Relaxed surfaces of La3AlPo6 (Cmc21)

Miller indices refer to the conventional cell with roughly a = 12.8 Å, b = 15.7 Å, c = 7.6 Å. A slab's termination, or an adsorbate's site, needn't be the most stable one. Unless it was free, the lattice is the bulk crystal's, which may come from another functional.

A (110) slab (4 Al, 12 La and 24 Po atoms), relaxed in r2SCAN:
40
Lattice="7.6765 0 0 0 10.2167 0 0 0 34.3218" pbc="T T F"
Po 6.428 7.913 7.795
Po 6.752 2.415 8.425
Po 2.806 2.733 8.754
La 5.012 5.059 8.939
La 4.67 0.21 9.449
Po 2.851 7.556 9.876
Al 0.117 7.633 10.086
La 0.716 2.583 11.192
Po 6.813 5.542 11.55
Po 6.955 9.67 11.771
Po 3.126 0.483 12.57
Po 2.91 4.593 13.031
La 4.452 7.554 13.025
Al 4.204 2.473 14.167
Po 6.912 2.673 14.337
La 0.671 9.939 14.947
Po 6.795 7.066 15.231
Po 2.987 7.903 15.926
La 1.479 4.933 16.116
Po 2.89 1.893 16.478
Po 6.729 0.209 17.844
La 5.317 7.386 18.206
Po 6.826 4.416 18.396
Po 2.957 5.253 19.091
La 4.509 2.379 19.375
Po 3.074 9.645 19.985
Al 0.366 9.846 20.155
La 0.614 4.764 21.296
Po 6.749 7.726 21.291
Po 6.964 1.619 21.751
Po 3.117 2.649 22.55
Po 2.975 6.777 22.772
La 4.554 9.736 23.13
Al 3.955 4.686 24.236
Po 6.689 4.763 24.446
La 0.832 1.892 24.873
La 1.174 7.26 25.383
Po 6.644 9.586 25.568
Po 2.914 9.904 25.897
Po 2.59 4.405 26.527

A (110) slab (4 Al, 12 La and 24 Po atoms), relaxed in r2SCAN:
40
Lattice="7.6765 0 0 0 10.2167 0 0 0 34.8065" pbc="T T F"
Po 3.108 8.372 7.819
Po 2.85 2.438 8.299
La 4.09 5.381 8.722
Po 6.852 0.591 9.241
Al 4.178 0.242 9.345
Po 6.835 5.11 10.169
La 0.73 8.118 10.192
La 1.369 2.714 11.296
Po 2.733 5.79 11.487
Po 2.921 10.021 11.759
Po 6.689 8.322 13.071
La 5.35 5.25 13.367
Po 6.793 2.284 13.599
Po 2.969 3.139 14.339
La 4.477 0.258 14.66
Po 3.033 7.488 15.241
Al 0.316 7.708 15.375
Po 6.676 5.572 16.444
La 0.645 2.66 16.513
Po 6.937 9.706 16.983
Po 3.099 0.511 17.823
La 4.483 7.556 18.294
Po 2.837 4.645 18.363
Al 4.154 2.509 19.432
Po 6.872 2.728 19.565
La 0.639 9.958 20.146
Po 6.807 7.078 20.468
Po 2.955 7.933 21.208
La 1.512 4.967 21.44
Po 2.851 1.894 21.736
Po 6.759 0.196 23.048
Po 6.572 4.426 23.32
La 5.208 7.503 23.511
La 4.568 2.099 24.614
Po 2.997 5.107 24.638
Al 0.34 9.975 25.461
Po 3.013 9.626 25.566
La 0.252 4.836 26.084
Po 6.688 7.779 26.508
Po 6.946 1.844 26.987

A (021) slab (4 Al, 12 La and 24 Po atoms), relaxed in r2SCAN with the first 13 atoms held:
40
Lattice="12.7792 0 0 -6.2917 11.1231 0 0 0 26.697" pbc="T T F"
Po 0.778 4.573 11.413
Po 2.89 8.195 11.413
Po 11.352 0.833 11.518
Al 6 3.954 12.341
Po -2.273 6.352 13.336
Po -0.16 9.974 13.336
Po 8.229 2.654 13.361
Po 2.017 1.347 13.81
La 1.008 6.865 13.751
Po 6.308 8.705 13.81
Al 12.305 0.277 14.063
Po 4.201 5.003 14.099
La -3.208 9.324 14.369
Po 2.573 3.467 7.755
Po 4.737 7.177 7.755
Po -1.763 6.008 8.246
Po 0.39 9.7 8.246
La 5.726 4.114 8.521
Po 8.601 2.437 8.607
La 1.655 6.488 8.872
Al -1.752 8.475 9.108
La 1.826 1.783 10.392
La 5.835 8.656 10.392
Po -3.713 9.619 10.546
La 7.972 0.161 10.889
Po 5.029 1.918 10.872
La 10.272 4.104 10.889
Po 7.294 5.802 10.872
La 7.459 0.428 15.797
La 9.787 4.42 15.797
Po 10.798 1.155 16.148
Po 0.459 4.487 16.249
Po 2.808 8.515 16.249
La 3.599 2.792 16.468
La 5.83 6.616 16.468
Po -3.888 7.302 17.02
Po -1.782 10.912 17.02
Po 6.881 3.44 17.101
Al 2.016 6.277 17.393
Po 3.863 5.201 18.871

A (221) slab (6 Al, 18 La and 36 Po atoms), relaxed in r2SCAN with the first 20 atoms held:
60
Lattice="10.2167 0 0 2.1019 18.3214 0 0 0 27.5756" pbc="T T F"
Po 5.304 9.525 12.026
Po 11.807 14.224 12.009
Po 7.681 13.726 12.332
Al 2.501 1.342 12.634
La 2.38 10.88 12.648
Po 6.74 17.987 12.823
La 4.76 15.151 13.124
Po 7.015 4.119 13.293
Po 2.613 17.893 13.408
La 4.965 6.65 13.705
La 7.559 0.966 13.805
Al 9.818 14.232 13.942
Po 2.714 3.709 13.969
Po 1.891 7.945 14.175
La 7.354 10.925 14.174
La 9.938 5.236 14.281
Po 7.946 7.748 14.754
Po 4.372 12.329 14.754
Po 10.428 11.879 15.168
Po 9.604 16.41 15.566
Po 1.846 7.585 7.645
Po 5.217 2.889 7.808
Po 7.642 7.266 8.126
Po 6.833 11.58 8.261
La 2.512 4.465 8.684
Po 9.414 15.93 8.655
La 4.793 8.794 8.984
Al 4.819 13.05 9.051
Po 2.62 11.535 9.171
Al 9.987 7.663 9.489
La 5.181 0.055 9.554
Po 4.814 15.672 9.609
La 9.591 12.886 9.778
Po 1.993 1.341 9.895
La 7.133 4.51 9.979
La 12.014 17.11 10.257
Po 8.007 1.346 10.527
Po 4.327 5.99 10.635
Po 10.31 5.288 10.848
Po 9.711 9.869 11.19
Po 9.701 2.308 16.159
Po 5.104 15.922 16.195
Po 5.535 1.866 16.343
Al 2.306 7.956 16.899
Po 4.493 6.246 17.069
La 2.644 3.303 17.252
La 2.299 17.358 17.298
Po 10.707 5.988 17.592
Po 7.139 10.525 17.627
La 7.557 7.2 17.866
La 4.813 13.05 17.906
Al 7.639 2.338 18.096
La 7.29 17.385 18.134
Po 2.329 10.261 18.327
La 9.91 12.402 18.316
Po 2.069 14.501 18.927
Po 2.452 0.682 19.078
Po 7.475 14.335 19.362
Po 8.063 0.036 19.456
Po 7.335 4.507 19.586

A (131) slab (6 Al, 18 La and 36 Po atoms), relaxed in r2SCAN with the first 24 atoms held:
60
Lattice="12.7792 0 0 -1.8763 14.8734 0 0 0 28.7339" pbc="T T F"
Po 3.967 2.044 11.945
Po 10.842 14.462 12.131
Po 9.889 8.556 12.393
Po 5.508 6.016 12.663
Po 4.275 13.416 13.034
La 2.446 4.618 13.51
Po 0.16 10.921 13.52
Po 12.001 5.192 13.736
Al 6.766 12.515 13.665
La 11.017 2.106 13.838
Po 7.705 2.519 14.06
Po 6.472 9.918 14.431
La 3.208 10.701 14.719
Al 6.779 4.961 14.828
Po 2.273 7.558 14.863
La 4.793 0.88 15.003
La -1.008 8.188 15.057
Po 1.427 1.758 15.221
La -1.291 13.242 15.331
Po 8.224 14.098 15.337
Po 8.578 6.588 16.071
Po 4.55 4.133 16.257
Po 1.721 13.099 16.518
Po 10.12 10.56 16.788
Po 10.11 12.614 7.965
Po -0.325 8.835 8.832
Po 7.303 0.712 9
Po 8.187 6.202 9.329
Po 1.178 12.982 9.511
La 8.538 14.727 9.543
La 4.414 12.749 9.98
Al 1.808 8.025 10.116
Po 1.832 5.416 10.284
Po 10.525 2.926 10.638
La 11.249 6.18 10.662
La 11.112 11.245 10.706
La 7.263 3.493 10.912
Po 3.786 9.618 10.946
Po 7.602 11.951 11.045
Al 2.442 0.01 11.17
La 6.948 8.495 11.266
Po 10.816 3.105 17.098
Po 6.847 0.715 17.394
Al 0.516 2.108 17.836
La 3.015 6.555 17.927
La 6.957 9.222 17.905
Po 3.694 9.787 17.962
Po -0.436 6.806 18.193
Po -1.724 14.415 18.565
Al 10.836 8.896 18.712
La 9.751 0.432 18.777
La 3.885 13.007 19.015
La 9.173 5.38 19.059
Po 7.008 12.204 19.304
Po 2.023 3.732 19.404
Po 5.904 6.26 19.441
La 5.363 2.735 19.483
Po 9.029 8.432 20.509
Po 8.454 2.749 20.73
Po 4.465 0.147 20.967
